Relaxed structures: TiNb9

In TiNb9, every Ti atom was replaced by Cr, Zr or Mo. Each began in the structure of TiNb9, and the atoms and the lattice relaxed within its symmetry.

CrNb9 (P4/mmm), relaxed in PBEsol (Quantum ESPRESSO):
{"group": "P4/mmm", "cell": {"a": 3.218, "c": 16.231}, "sites": [["Cr", "1a", 0, 0, 0], ["Nb", "1d", 0.5, 0.5, 0.5], ["Nb", "2g", 0, 0, 0.1942], ["Nb", "2g", 0, 0, 0.3977], ["Nb", "2h", 0.5, 0.5, 0.0911], ["Nb", "2h", 0.5, 0.5, 0.2951]]}

ZrNb9 (P4/mmm), relaxed in PBEsol (Quantum ESPRESSO):
{"group": "P4/mmm", "cell": {"a": 3.279, "c": 16.641}, "sites": [["Nb", "1d", 0.5, 0.5, 0.5], ["Nb", "2g", 0, 0, 0.2054], ["Nb", "2g", 0, 0, 0.4026], ["Nb", "2h", 0.5, 0.5, 0.1115], ["Nb", "2h", 0.5, 0.5, 0.3039], ["Zr", "1a", 0, 0, 0]]}

MoNb9 (P4/mmm), relaxed in PBEsol (Quantum ESPRESSO):
{"group": "P4/mmm", "cell": {"a": 3.244, "c": 16.328}, "sites": [["Mo", "1a", 0, 0, 0], ["Nb", "1d", 0.5, 0.5, 0.5], ["Nb", "2g", 0, 0, 0.1984], ["Nb", "2g", 0, 0, 0.3991], ["Nb", "2h", 0.5, 0.5, 0.0957], ["Nb", "2h", 0.5, 0.5, 0.2983]]}

CrNb9 (P4/mmm), held on the lattice of TiNb9, relaxed in r2SCAN (VASP):
{"group": "P4/mmm", "cell": {"a": 3.299, "c": 16.424}, "sites": [["Cr", "1a", 0, 0, 0], ["Nb", "1d", 0.5, 0.5, 0.5], ["Nb", "2g", 0, 0, 0.1944], ["Nb", "2g", 0, 0, 0.3975], ["Nb", "2h", 0.5, 0.5, 0.0905], ["Nb", "2h", 0.5, 0.5, 0.2948]]}

CrNb9 (P4/mmm), held on the lattice of TiNb9, relaxed in PBEsol (Quantum ESPRESSO):
{"group": "P4/mmm", "cell": {"a": 3.27, "c": 16.23}, "sites": [["Cr", "1a", 0, 0, 0], ["Nb", "1d", 0.5, 0.5, 0.5], ["Nb", "2g", 0, 0, 0.1942], ["Nb", "2g", 0, 0, 0.3977], ["Nb", "2h", 0.5, 0.5, 0.0913], ["Nb", "2h", 0.5, 0.5, 0.295]]}
